Relaxed structures from a DFT study of atomic Ir adsorbed on Ir(111) precovered with 9.7 Zn per nm²

They can include metastable forms and reference structures, such as a clean host or a free molecule. Learned potentials proposed many of the starting structures, and made any amorphous part.

A slab (Ir97Zn10), relaxed in rev-vdW-DF2 with the first 64 atoms held:
107
Lattice="10.9144 0 0 -5.4572 9.4522 0 0 0 27.5" pbc="T T F"
Ir 1.364 0.788 6
Ir 4.093 0.788 6
Ir 6.822 0.788 6
Ir 9.55 0.788 6
Ir 0 3.151 6
Ir 2.729 3.151 6
Ir 5.457 3.151 6
Ir 8.186 3.151 6
Ir -1.364 5.514 6
Ir 1.364 5.514 6
Ir 4.093 5.514 6
Ir 6.822 5.514 6
Ir -2.729 7.877 6
Ir 0 7.877 6
Ir 2.729 7.877 6
Ir 5.457 7.877 6
Ir 0 0 8.228
Ir 2.729 0 8.228
Ir 5.457 0 8.228
Ir 8.186 0 8.228
Ir -1.364 2.363 8.228
Ir 1.364 2.363 8.228
Ir 4.093 2.363 8.228
Ir 6.822 2.363 8.228
Ir -2.729 4.726 8.228
Ir 0 4.726 8.228
Ir 2.729 4.726 8.228
Ir 5.457 4.726 8.228
Ir -4.093 7.089 8.228
Ir -1.364 7.089 8.228
Ir 1.364 7.089 8.228
Ir 4.093 7.089 8.228
Ir 0 1.575 10.456
Ir 2.729 1.575 10.456
Ir 5.457 1.575 10.456
Ir 8.186 1.575 10.456
Ir -1.364 3.938 10.456
Ir 1.364 3.938 10.456
Ir 4.093 3.938 10.456
Ir 6.822 3.938 10.456
Ir -2.729 6.301 10.456
Ir 0 6.301 10.456
Ir 2.729 6.301 10.456
Ir 5.457 6.301 10.456
Ir -4.093 8.665 10.456
Ir -1.364 8.665 10.456
Ir 1.364 8.665 10.456
Ir 4.093 8.665 10.456
Ir 1.364 0.788 12.684
Ir 4.093 0.788 12.684
Ir 6.822 0.788 12.684
Ir 9.55 0.788 12.684
Ir 0 3.151 12.684
Ir 2.729 3.151 12.684
Ir 5.457 3.151 12.684
Ir 8.186 3.151 12.684
Ir -1.364 5.514 12.684
Ir 1.364 5.514 12.684
Ir 4.093 5.514 12.684
Ir 6.822 5.514 12.684
Ir -2.729 7.877 12.684
Ir 0 7.877 12.684
Ir 2.729 7.877 12.684
Ir 5.457 7.877 12.684
Ir -1.354 2.363 14.898
Ir 1.372 2.361 14.9
Ir 4.104 2.357 14.915
Ir 6.827 2.354 14.914
Ir -2.722 4.732 14.901
Ir 0.007 4.714 14.904
Ir 2.736 4.727 14.9
Ir 5.466 4.724 14.905
Ir -4.084 7.085 14.923
Ir -1.359 7.08 14.925
Ir 1.377 7.08 14.92
Ir 4.102 7.083 14.921
Ir -5.449 9.44 14.886
Ir -2.716 9.45 14.908
Ir 0.004 9.449 14.867
Ir 2.731 9.451 14.906
Ir 0.007 1.565 17.081
Ir 2.753 1.599 17.128
Ir 5.465 1.588 17.148
Ir 8.179 1.6 17.123
Ir -1.39 3.935 17.126
Ir 1.407 3.933 17.124
Ir 4.12 3.928 17.077
Ir 6.812 3.929 17.076
Ir 0.015 6.273 17.118
Ir -4.086 8.678 17.1
Ir -1.346 8.685 17.084
Ir 1.365 8.683 17.084
Ir 4.097 8.68 17.102
Ir -2.724 6.271 17.155
Ir 2.747 6.269 17.151
Ir 5.47 6.257 17.154
Zn 1.409 2.385 19.235
Zn 9.528 2.386 19.232
Zn 0.015 4.67 19.227
Zn 4.109 7.063 19.227
Zn 6.831 7.067 19.229
Zn 0.009 0.005 19.27
Zn 2.881 0.123 19.302
Zn 8.047 0.133 19.304
Zn -1.383 7.087 19.29
Zn 1.41 7.089 19.291
Ir 0.009 9.235 19.291

A slab (Ir97Zn10), relaxed in rev-vdW-DF2 with the first 64 atoms held:
107
Lattice="10.9144 0 0 -5.4572 9.4522 0 0 0 27.5" pbc="T T F"
Ir 1.364 0.788 6
Ir 4.093 0.788 6
Ir 6.822 0.788 6
Ir 9.55 0.788 6
Ir 0 3.151 6
Ir 2.729 3.151 6
Ir 5.457 3.151 6
Ir 8.186 3.151 6
Ir -1.364 5.514 6
Ir 1.364 5.514 6
Ir 4.093 5.514 6
Ir 6.822 5.514 6
Ir -2.729 7.877 6
Ir 0 7.877 6
Ir 2.729 7.877 6
Ir 5.457 7.877 6
Ir 0 0 8.228
Ir 2.729 0 8.228
Ir 5.457 0 8.228
Ir 8.186 0 8.228
Ir -1.364 2.363 8.228
Ir 1.364 2.363 8.228
Ir 4.093 2.363 8.228
Ir 6.822 2.363 8.228
Ir -2.729 4.726 8.228
Ir 0 4.726 8.228
Ir 2.729 4.726 8.228
Ir 5.457 4.726 8.228
Ir -4.093 7.089 8.228
Ir -1.364 7.089 8.228
Ir 1.364 7.089 8.228
Ir 4.093 7.089 8.228
Ir 0 1.575 10.456
Ir 2.729 1.575 10.456
Ir 5.457 1.575 10.456
Ir 8.186 1.575 10.456
Ir -1.364 3.938 10.456
Ir 1.364 3.938 10.456
Ir 4.093 3.938 10.456
Ir 6.822 3.938 10.456
Ir -2.729 6.301 10.456
Ir 0 6.301 10.456
Ir 2.729 6.301 10.456
Ir 5.457 6.301 10.456
Ir -4.093 8.665 10.456
Ir -1.364 8.665 10.456
Ir 1.364 8.665 10.456
Ir 4.093 8.665 10.456
Ir 1.364 0.788 12.684
Ir 4.093 0.788 12.684
Ir 6.822 0.788 12.684
Ir 9.55 0.788 12.684
Ir 0 3.151 12.684
Ir 2.729 3.151 12.684
Ir 5.457 3.151 12.684
Ir 8.186 3.151 12.684
Ir -1.364 5.514 12.684
Ir 1.364 5.514 12.684
Ir 4.093 5.514 12.684
Ir 6.822 5.514 12.684
Ir -2.729 7.877 12.684
Ir 0 7.877 12.684
Ir 2.729 7.877 12.684
Ir 5.457 7.877 12.684
Ir -1.358 2.365 14.9
Ir 1.375 2.357 14.912
Ir 4.11 2.35 14.924
Ir 6.823 2.362 14.874
Ir -2.72 4.725 14.905
Ir 0.012 4.72 14.908
Ir 2.74 4.72 14.9
Ir 5.477 4.717 14.924
Ir -4.085 7.082 14.907
Ir -1.363 7.088 14.918
Ir 1.376 7.082 14.907
Ir 4.103 7.082 14.912
Ir -5.447 9.446 14.882
Ir -2.719 9.449 14.907
Ir 0.006 9.445 14.904
Ir 2.73 9.446 14.9
Ir -0.005 1.569 17.096
Ir 5.446 1.569 17.138
Ir 8.184 1.576 17.065
Ir -1.364 3.942 17.102
Ir 1.407 3.937 17.135
Ir 4.109 3.929 17.083
Ir 6.821 3.952 17.138
Ir -2.733 6.271 17.127
Ir 0.012 6.294 17.142
Ir 2.751 6.265 17.135
Ir -4.097 8.667 17.08
Ir -1.34 8.684 17.127
Ir 1.361 8.663 17.102
Ir 4.096 8.672 17.096
Ir 2.758 1.586 17.152
Ir 5.463 6.27 17.151
Zn 2.776 0.016 19.235
Ir 6.87 2.338 19.155
Zn 1.392 2.381 19.24
Zn 0.023 4.7 19.249
Zn 6.831 7.04 19.235
Zn -1.382 7.099 19.242
Zn 1.399 7.083 19.249
Zn 4.091 7.056 19.24
Zn 8.064 0.035 19.294
Zn 10.907 0.004 19.264
Zn 9.46 2.45 19.295
